Relaxed structures from a DFT study of Ag substituting for Ni at the Σ3 (112)[1-10] symmetric tilt grain boundary in CsCl-type NiAl

They can include metastable forms and reference structures, such as a clean host or a free molecule. Learned potentials proposed many of the starting structures, and made any amorphous part.

A slab (AgAl88Ni87), relaxed in r2SCAN with the first 24 atoms held:
176
Lattice="8.0999 4.9602 0 -8.0999 4.9602 0 0 0 37.57" pbc="T T F"
Al -3.037 2.486 18.064
Al 1.013 2.486 18.064
Ni -7.087 4.933 18.107
Ni -3.037 4.933 18.107
Ni 1.013 4.933 18.107
Ni 5.063 4.933 18.107
Al -3.037 7.446 18.064
Al 1.013 7.446 18.064
Al -1.012 0.849 19.371
Ni -5.062 3.335 19.375
Ni -1.012 3.335 19.375
Ni 3.038 3.335 19.375
Al -5.062 5.809 19.371
Al -1.012 5.809 19.371
Al 3.038 5.809 19.371
Ni -1.012 8.295 19.375
Ni -7.087 4.955 20.629
Ni -3.037 4.955 20.629
Ni 1.013 4.955 20.629
Ni 5.063 4.955 20.629
Al -3.037 2.508 20.678
Al 1.013 2.507 20.678
Al -3.037 7.468 20.678
Al 1.013 7.468 20.678
Al -3.039 4.104 6.503
Al 1.011 4.104 6.503
Al 5.061 4.104 6.503
Al 1.011 9.064 6.503
Ni 1.011 1.575 6.651
Ni -3.039 6.535 6.651
Ni 1.011 6.535 6.651
Ni 5.061 6.535 6.651
Al -1.014 2.481 7.501
Al 3.036 2.481 7.501
Al -1.014 7.441 7.501
Al 3.036 7.441 7.501
Ni -5.064 4.983 7.604
Ni -1.014 4.983 7.604
Ni 3.036 4.983 7.604
Ni 7.086 4.983 7.604
Al 1.012 0.808 8.84
Ni -3.038 3.288 8.805
Ni 1.012 3.288 8.805
Ni 5.062 3.288 8.805
Al -3.038 5.768 8.84
Al 1.012 5.768 8.84
Al 5.062 5.768 8.84
Ni 1.012 8.248 8.805
Ni -1.012 1.683 9.946
Al -5.063 4.147 9.935
Al -1.013 4.147 9.935
Al 3.037 4.147 9.935
Ni -5.062 6.643 9.946
Ni -1.013 6.644 9.946
Ni 3.038 6.644 9.946
Al -1.013 9.107 9.935
Al -3.038 2.473 11.135
Al 1.012 2.473 11.135
Ni -7.087 4.944 11.144
Ni -3.037 4.944 11.144
Ni 1.013 4.944 11.144
Ni 5.063 4.944 11.144
Al -3.037 7.433 11.135
Al 1.012 7.433 11.135
Al -1.012 0.83 12.292
Ni -5.062 3.303 12.279
Ni -1.012 3.303 12.279
Ni 3.038 3.303 12.279
Al -5.062 5.79 12.292
Al -1.012 5.79 12.292
Al 3.038 5.79 12.292
Ni -1.012 8.264 12.279
Ni 1.013 1.666 13.48
Al -3.037 4.14 13.465
Al 1.013 4.14 13.465
Al 5.063 4.14 13.465
Ni -3.037 6.626 13.48
Ni 1.013 6.626 13.481
Ni 5.063 6.626 13.48
Al 1.013 9.1 13.465
Al -1.012 2.484 14.644
Al 3.038 2.484 14.644
Ni -5.062 4.968 14.627
Ni -1.012 4.968 14.628
Ni 3.038 4.968 14.627
Ni 7.088 4.968 14.628
Al -1.012 7.445 14.644
Al 3.038 7.444 14.644
Al 1.013 0.831 15.806
Ni -3.036 3.327 15.789
Ni 1.014 3.327 15.789
Ni 5.063 3.327 15.789
Al -3.037 5.791 15.806
Al 1.013 5.791 15.806
Al 5.063 5.791 15.806
Ni 1.014 8.287 15.789
Ni -1.012 1.651 17.018
Al -5.062 4.142 16.985
Al -1.012 4.141 16.985
Al 3.038 4.142 16.985
Ni -5.062 6.612 17.018
Ni -1.012 6.611 17.018
Ni 3.038 6.612 17.018
Al -1.012 9.101 16.985
Ni -1.012 1.669 21.728
Ni -5.061 6.627 21.724
Ni -1.012 6.629 21.72
Ni 3.038 6.627 21.724
Al -5.061 4.159 21.757
Al -1.012 4.158 21.76
Al 3.037 4.159 21.757
Al -1.012 9.121 21.759
Al 1.013 0.848 22.936
Al -3.035 5.807 22.932
Al 1.011 5.807 22.932
Al 5.063 5.808 22.936
Ni -3.035 3.344 22.961
Ni 1.012 3.344 22.96
Ni 5.061 3.346 22.953
Ni 1.016 8.306 22.953
Al -1.012 2.501 24.1
Al 3.038 2.499 24.089
Ni -5.055 4.985 24.105
Ni -1.012 4.987 24.111
Ni 3.032 4.986 24.105
Ni 7.088 4.984 24.117
Al -1.012 7.46 24.083
Al 3.038 7.459 24.089
Ni 1.02 1.685 25.279
Al -3.032 4.165 25.296
Al 1.009 4.164 25.295
Al 5.056 4.165 25.28
Ni -3.034 6.642 25.267
Ni 1.01 6.642 25.266
Ni 5.057 6.646 25.279
Al 1.02 9.125 25.28
Al -1.012 0.853 26.435
Ni -5.058 3.301 26.43
Ni 3.034 3.301 26.43
Al -5.049 5.796 26.435
Al -1.012 5.809 26.436
Al 3.025 5.796 26.434
Ni -1.012 8.281 26.41
Ni -1.012 3.32 26.453
Al -3.035 2.518 27.642
Al 1.011 2.518 27.642
Ni -7.078 5.016 27.613
Ni 5.054 5.016 27.613
Al -3.035 7.482 27.618
Al 1.011 7.482 27.619
Ni -3.012 5.012 27.658
Ni 0.989 5.013 27.658
Al -5.059 4.133 28.727
Al 3.034 4.133 28.727
Ni -1.012 6.651 28.744
Al -1.012 9.113 28.711
Ni -1.012 1.683 28.765
Al -1.012 4.152 28.797
Ni -5.057 6.616 28.753
Ni 3.032 6.616 28.753
Ni 5.067 3.339 29.948
Ni 1.006 8.299 29.949
Ni -3.037 3.336 29.979
Ni 1.011 3.336 29.979
Al -3.037 5.824 30.047
Al 1.012 5.824 30.047
Al 1.026 0.832 30.054
Al 5.049 5.792 30.054
Ni -5.044 4.898 30.912
Ni 3.019 4.899 30.911
Ni 7.087 4.898 30.899
Al -1.013 2.335 31.091
Al 3.046 2.467 31.065
Al 3.028 7.427 31.065
Al -1.014 7.499 31.102
Ag -1.014 4.867 31.448

A slab (AgAl88Ni87), relaxed in r2SCAN with the first 24 atoms held:
176
Lattice="8.0999 4.9602 0 -8.0999 4.9602 0 0 0 37.57" pbc="T T F"
Al -3.037 2.486 18.064
Al 1.013 2.486 18.064
Ni -7.087 4.933 18.107
Ni -3.037 4.933 18.107
Ni 1.013 4.933 18.107
Ni 5.063 4.933 18.107
Al -3.037 7.446 18.064
Al 1.013 7.446 18.064
Al -1.012 0.849 19.371
Ni -5.062 3.335 19.375
Ni -1.012 3.335 19.375
Ni 3.038 3.335 19.375
Al -5.062 5.809 19.371
Al -1.012 5.809 19.371
Al 3.038 5.809 19.371
Ni -1.012 8.295 19.375
Ni -7.087 4.955 20.629
Ni -3.037 4.955 20.629
Ni 1.013 4.955 20.629
Ni 5.063 4.955 20.629
Al -3.037 2.508 20.678
Al 1.013 2.507 20.678
Al -3.037 7.468 20.678
Al 1.013 7.468 20.678
Ag -1.013 5.627 5.265
Al -3.066 4.117 6.444
Al 1.038 4.117 6.444
Al 5.061 4.105 6.474
Al 1.011 9.066 6.475
Ni 1.007 1.579 6.641
Ni 5.067 6.539 6.641
Ni -3.057 6.562 6.639
Ni 1.03 6.562 6.638
Al -1.013 2.474 7.509
Al 3.026 2.492 7.506
Al -1.013 7.457 7.511
Al 3.048 7.452 7.506
Ni -5.067 4.991 7.611
Ni 3.039 4.991 7.611
Ni 7.086 4.982 7.613
Ni -1.014 4.95 7.725
Al 1.01 0.816 8.832
Ni -3.031 3.308 8.776
Ni 1.005 3.308 8.777
Ni 5.059 3.294 8.791
Al -3.051 5.777 8.842
Al 1.024 5.777 8.841
Al 5.064 5.776 8.832
Ni 1.014 8.254 8.79
Al -5.061 4.151 9.934
Al 3.035 4.151 9.934
Ni -1.012 6.64 9.944
Al -1.013 9.106 9.937
Ni -1.013 1.676 9.95
Al -1.013 4.137 9.974
Ni -5.072 6.65 9.95
Ni 3.047 6.65 9.95
Al -3.035 2.48 11.129
Al 1.01 2.48 11.129
Ni -7.087 4.948 11.138
Ni 5.063 4.948 11.138
Ni -3.042 4.951 11.149
Ni 1.017 4.951 11.148
Al -3.038 7.439 11.13
Al 1.013 7.439 11.13
Al -1.012 0.829 12.292
Ni -5.061 3.308 12.277
Ni -1.013 3.298 12.292
Ni 3.036 3.308 12.277
Al -5.065 5.795 12.293
Al -1.012 5.791 12.296
Al 3.041 5.795 12.293
Ni -1.012 8.263 12.28
Ni 1.011 1.669 13.481
Al -3.038 4.143 13.467
Al 1.014 4.144 13.467
Al 5.063 4.143 13.462
Ni -3.038 6.629 13.478
Ni 1.014 6.629 13.478
Ni 5.064 6.629 13.48
Al 1.013 9.104 13.462
Al -1.012 2.485 14.649
Al 3.038 2.487 14.643
Ni -5.064 4.972 14.628
Ni -1.012 4.97 14.632
Ni 3.04 4.972 14.628
Ni 7.088 4.968 14.628
Al -1.012 7.445 14.644
Al 3.039 7.447 14.643
Al 1.013 0.832 15.806
Ni -3.037 3.329 15.791
Ni 1.014 3.329 15.791
Ni 5.063 3.328 15.787
Al -3.038 5.793 15.806
Al 1.014 5.793 15.805
Al 5.063 5.792 15.806
Ni 1.014 8.288 15.787
Ni -1.012 1.651 17.019
Al -5.062 4.143 16.985
Al -1.012 4.142 16.986
Al 3.038 4.143 16.985
Ni -5.063 6.613 17.018
Ni -1.012 6.612 17.017
Ni 3.038 6.613 17.018
Al -1.012 9.102 16.985
Ni -1.012 1.67 21.728
Ni -5.06 6.627 21.722
Ni -1.012 6.63 21.722
Ni 3.036 6.627 21.721
Al -5.061 4.159 21.756
Al -1.012 4.161 21.761
Al 3.037 4.159 21.756
Al -1.012 9.121 21.756
Al 1.015 0.849 22.93
Al -3.034 5.809 22.934
Al 1.011 5.809 22.934
Al 5.061 5.81 22.931
Ni -3.036 3.346 22.962
Ni 1.013 3.346 22.962
Ni 5.064 3.346 22.952
Ni 1.012 8.306 22.952
Al -1.012 2.51 24.103
Al 3.043 2.498 24.084
Ni -5.058 4.983 24.106
Ni -1.012 4.994 24.118
Ni 3.035 4.984 24.106
Ni 7.088 4.995 24.102
Al -1.012 7.465 24.09
Al 3.033 7.458 24.084
Ni 1.021 1.69 25.261
Al -3.033 4.168 25.296
Al 1.009 4.168 25.296
Al 5.065 4.167 25.279
Ni -3.031 6.645 25.274
Ni 1.007 6.645 25.274
Ni 5.055 6.65 25.261
Al 1.011 9.127 25.279
Al -1.012 0.858 26.423
Ni -5.07 3.3 26.418
Ni 3.046 3.3 26.417
Al -5.053 5.796 26.431
Al 3.029 5.796 26.43
Ni -1.012 8.281 26.432
Ni -1.012 3.334 26.47
Al -1.012 5.812 26.457
Al -3.041 2.513 27.619
Al 1.017 2.513 27.619
Ni -7.088 5.01 27.607
Ni 5.064 5.011 27.607
Al -3.028 7.476 27.632
Al 1.004 7.477 27.632
Ni -3.025 5.011 27.654
Ni 1.002 5.011 27.654
Ni -1.012 1.693 28.748
Al -5.078 4.13 28.715
Al 3.052 4.13 28.715
Ni -5.053 6.61 28.747
Ni 3.028 6.61 28.747
Al -1.012 9.137 28.72
Al -1.012 4.183 28.848
Ni -1.013 6.645 28.812
Ni -3.067 3.314 29.925
Ni 1.041 3.313 29.926
Ni 5.062 3.329 29.98
Ni 1.011 8.289 29.98
Al 1.035 0.835 30.052
Al -3.002 5.775 30.062
Al 0.977 5.775 30.062
Al 5.04 5.795 30.052
Ni -5.029 4.88 30.901
Ni 3.003 4.88 30.901
Ni 7.087 4.998 30.91
Al -1.013 2.514 31.007
Al -1.014 7.602 31.026
Al 3.046 2.445 31.064
Al 3.028 7.405 31.064

A slab (AgAl88Ni87), relaxed in r2SCAN with the first 24 atoms held:
176
Lattice="8.0999 4.9602 0 -8.0999 4.9602 0 0 0 37.57" pbc="T T F"
Al -3.037 2.486 18.064
Al 1.013 2.486 18.064
Ni -7.087 4.933 18.107
Ni -3.037 4.933 18.107
Ni 1.013 4.933 18.107
Ni 5.063 4.933 18.107
Al -3.037 7.446 18.064
Al 1.013 7.446 18.064
Al -1.012 0.849 19.371
Ni -5.062 3.335 19.375
Ni -1.012 3.335 19.375
Ni 3.038 3.335 19.375
Al -5.062 5.809 19.371
Al -1.012 5.809 19.371
Al 3.038 5.809 19.371
Ni -1.012 8.295 19.375
Ni -7.087 4.955 20.629
Ni -3.037 4.955 20.629
Ni 1.013 4.955 20.629
Ni 5.063 4.955 20.629
Al -3.037 2.508 20.678
Al 1.013 2.507 20.678
Al -3.037 7.468 20.678
Al 1.013 7.468 20.678
Ag 3.037 5.365 5.634
Al -3.04 4.136 6.502
Al 0.923 4.111 6.462
Al 5.151 4.111 6.461
Al 1.012 9.095 6.501
Ni 0.929 6.58 6.6
Ni 5.144 6.581 6.601
Ni 1.033 1.611 6.681
Ni -3.059 6.571 6.681
Al 3.037 7.402 7.458
Al -1.003 2.499 7.557
Al 3.037 2.505 7.557
Ni -5.064 4.978 7.635
Ni -1.024 5.007 7.63
Ni 7.096 5.007 7.63
Al -1.023 7.459 7.556
Ni -3.068 3.266 8.789
Ni 0.981 3.278 8.815
Ni 5.094 3.279 8.815
Al 1.043 5.755 8.792
Al 5.032 5.755 8.792
Ni 1.042 8.227 8.789
Al 1.017 0.8 8.856
Al -3.042 5.76 8.856
Al -5.063 4.148 9.947
Al -1.029 4.14 9.943
Al 3.038 4.153 9.889
Ni 3.038 6.65 9.946
Al -0.996 9.1 9.943
Ni -1.017 1.674 9.957
Ni -1.007 6.633 9.956
Ni -5.062 6.65 9.966
Al -3.039 2.472 11.132
Al 1.007 2.473 11.142
Ni 1.017 4.948 11.101
Ni 5.06 4.949 11.102
Al -3.032 7.433 11.141
Al 1.014 7.432 11.132
Ni -7.081 4.941 11.158
Ni -3.043 4.941 11.157
Al -1.019 0.823 12.293
Ni -5.062 3.295 12.283
Ni -1.017 3.298 12.285
Ni 3.038 3.302 12.265
Al -5.062 5.791 12.302
Al -1.005 5.783 12.292
Al 3.038 5.782 12.284
Ni -1.008 8.258 12.285
Ni 1.007 1.663 13.486
Al -3.037 4.137 13.47
Al 1.015 4.14 13.451
Al 5.061 4.14 13.451
Ni -3.031 6.623 13.486
Ni 1.019 6.621 13.479
Ni 5.056 6.621 13.479
Al 1.013 9.097 13.471
Al -1.015 2.482 14.645
Al 3.038 2.484 14.638
Ni -5.062 4.965 14.629
Ni -1.008 4.966 14.624
Ni 3.038 4.965 14.623
Ni 7.084 4.966 14.625
Al -1.008 7.442 14.645
Al 3.038 7.441 14.647
Al 1.012 0.83 15.807
Ni -3.037 3.327 15.793
Ni 1.014 3.327 15.785
Ni 5.063 3.327 15.784
Al -3.036 5.79 15.807
Al 1.014 5.789 15.805
Al 5.062 5.789 15.805
Ni 1.014 8.287 15.793
Ni -1.013 1.65 17.017
Al -5.062 4.142 16.986
Al -1.011 4.141 16.984
Al 3.038 4.141 16.983
Ni -5.062 6.613 17.016
Ni -1.011 6.61 17.018
Ni 3.038 6.612 17.018
Al -1.013 9.101 16.984
Ni -1.012 1.669 21.723
Ni -5.062 6.629 21.723
Ni -1.012 6.629 21.723
Ni 3.038 6.629 21.723
Al -5.062 4.16 21.757
Al -1.012 4.16 21.757
Al 3.038 4.16 21.757
Al -1.012 9.12 21.757
Al 1.014 0.85 22.933
Al -3.037 5.81 22.933
Al 1.013 5.81 22.933
Al 5.063 5.81 22.933
Ni -3.036 3.347 22.957
Ni 1.013 3.347 22.957
Ni 5.063 3.347 22.957
Ni 1.013 8.307 22.957
Al -1.012 2.504 24.09
Al 3.038 2.504 24.09
Ni -5.061 4.99 24.106
Ni -1.012 4.99 24.106
Ni 3.039 4.99 24.106
Ni 7.088 4.99 24.106
Al -1.012 7.464 24.09
Al 3.038 7.464 24.09
Ni 1.013 1.689 25.272
Al -3.037 4.169 25.287
Al 1.013 4.169 25.286
Al 5.063 4.169 25.287
Ni -3.037 6.649 25.272
Ni 1.013 6.649 25.272
Ni 5.063 6.649 25.272
Al 1.013 9.129 25.287
Al -1.012 0.849 26.434
Ni -5.062 3.314 26.431
Ni -1.012 3.314 26.431
Ni 3.038 3.314 26.431
Al -5.062 5.809 26.434
Al -1.012 5.809 26.434
Al 3.038 5.809 26.434
Ni -1.012 8.274 26.431
Al -3.037 2.522 27.634
Al 1.013 2.522 27.633
Ni -7.087 5.019 27.626
Ni -3.037 5.019 27.626
Ni 1.013 5.019 27.626
Ni 5.063 5.019 27.626
Al -3.037 7.482 27.634
Al 1.013 7.482 27.634
Al -5.062 4.145 28.73
Al -1.012 4.145 28.73
Al 3.038 4.145 28.73
Al -1.013 9.105 28.73
Ni -1.012 1.666 28.764
Ni -5.062 6.626 28.763
Ni -1.012 6.626 28.764
Ni 3.038 6.626 28.764
Ni -3.038 3.359 29.966
Ni 1.012 3.36 29.966
Ni 5.061 3.36 29.966
Ni 1.012 8.32 29.966
Al 1.012 0.858 30.068
Al -3.038 5.818 30.068
Al 1.012 5.818 30.068
Al 5.062 5.818 30.068
Ni -5.063 4.915 30.918
Ni -1.013 4.915 30.918
Ni 3.037 4.915 30.918
Ni 7.087 4.915 30.918
Al -1.013 2.483 31.067
Al 3.037 2.483 31.067
Al -1.013 7.444 31.067
Al 3.037 7.444 31.067
